Relaxed structures from a DFT study of the reaction MoCp(CO)2(NO)* → MoCp(CO)(NO)* + CO* on Mo(110) precovered with 11.4 O per nm²

They can include metastable forms and reference structures, such as a clean host or a free molecule. Learned potentials proposed many of the starting structures, and made any amorphous part.

A slab (Mo100O20), relaxed in rev-vdW-DF2 with the first 50 atoms held:
120
Lattice="13.6343 0 0 -4.5448 12.8545 0 0 0 25" pbc="T T F"
Mo 0 0 6
Mo 2.727 0 6
Mo 5.454 0 6
Mo 8.181 0 6
Mo 10.907 0 6
Mo -0.909 2.571 6
Mo 1.818 2.571 6
Mo 4.545 2.571 6
Mo 7.272 2.571 6
Mo 9.998 2.571 6
Mo -1.818 5.142 6
Mo 0.909 5.142 6
Mo 3.636 5.142 6
Mo 6.363 5.142 6
Mo 9.089 5.142 6
Mo -2.727 7.713 6
Mo 0 7.713 6
Mo 2.727 7.713 6
Mo 5.454 7.713 6
Mo 8.181 7.713 6
Mo -3.636 10.284 6
Mo -0.909 10.284 6
Mo 1.818 10.284 6
Mo 4.545 10.284 6
Mo 7.272 10.284 6
Mo 0.909 1.286 8.226
Mo 3.636 1.286 8.226
Mo 6.363 1.286 8.226
Mo 9.089 1.286 8.226
Mo 11.816 1.286 8.226
Mo 0 3.856 8.226
Mo 2.727 3.856 8.226
Mo 5.454 3.856 8.226
Mo 8.181 3.856 8.226
Mo 10.907 3.856 8.226
Mo -0.909 6.427 8.226
Mo 1.818 6.427 8.226
Mo 4.545 6.427 8.226
Mo 7.272 6.427 8.226
Mo 9.999 6.427 8.226
Mo -1.818 8.998 8.226
Mo 0.909 8.998 8.226
Mo 3.636 8.998 8.226
Mo 6.363 8.998 8.226
Mo 9.089 8.998 8.226
Mo -2.727 11.569 8.226
Mo 0 11.569 8.226
Mo 2.727 11.569 8.226
Mo 5.454 11.569 8.226
Mo 8.181 11.569 8.226
Mo 0.076 0.026 10.435
Mo 10.979 0.013 10.442
Mo -3.599 10.281 10.421
Mo -0.913 10.281 10.404
Mo 4.568 2.547 10.466
Mo 7.287 2.539 10.463
Mo -0.875 2.581 10.454
Mo 1.848 2.571 10.462
Mo 10.019 2.573 10.468
Mo 0.92 5.127 10.454
Mo 3.629 5.123 10.462
Mo 6.347 5.123 10.458
Mo 9.076 5.143 10.455
Mo 11.81 5.157 10.46
Mo -0.024 7.703 10.464
Mo 2.727 7.684 10.459
Mo 5.452 7.716 10.53
Mo 8.18 7.712 10.483
Mo 10.874 7.725 10.456
Mo 1.843 10.24 10.456
Mo 4.619 10.239 10.461
Mo 7.332 10.266 10.467
Mo -1.759 12.841 10.465
Mo 0.957 12.813 10.469
Mo 3.692 12.806 10.48
Mo 10.922 3.778 12.64
Mo -0.955 6.392 12.601
Mo -1.891 8.956 12.63
Mo 0.78 9.003 12.582
Mo -2.514 11.531 12.643
Mo 0.199 11.523 12.631
Mo 3.01 11.472 12.613
Mo 5.866 11.608 12.608
Mo 8.56 11.653 12.639
Mo 3.802 1.246 12.728
Mo 6.516 1.196 12.724
Mo 9.232 1.202 12.733
Mo 1.086 1.29 12.705
Mo 11.983 1.272 12.701
Mo 5.512 3.744 12.719
Mo 8.214 3.747 12.697
Mo 0.013 3.835 12.72
Mo 2.778 3.785 12.716
Mo 4.496 6.282 12.721
Mo 7.225 6.275 12.674
Mo 1.732 6.364 12.718
Mo 3.429 8.827 12.737
Mo 8.862 9.103 12.682
Mo 9.966 6.339 12.765
Mo 6.053 8.976 13.022
O 4.521 10.353 13.653
O 7.307 10.432 13.727
O -2.316 7.381 13.817
O 7.581 7.939 13.778
O 2.405 0.219 13.857
O 5.133 0.185 13.872
O 7.857 0.195 13.862
O 10.602 0.32 13.894
O 13.326 0.354 13.893
O 6.844 2.818 13.913
O 1.351 2.909 13.911
O 4.1 2.852 13.924
O 9.575 2.87 13.872
O 12.223 2.935 13.884
O 3.05 5.431 13.903
O 5.839 5.39 13.905
O 8.632 5.401 13.874
O 0.26 5.515 13.896
O 1.955 8.067 13.889
O 4.714 7.867 13.99
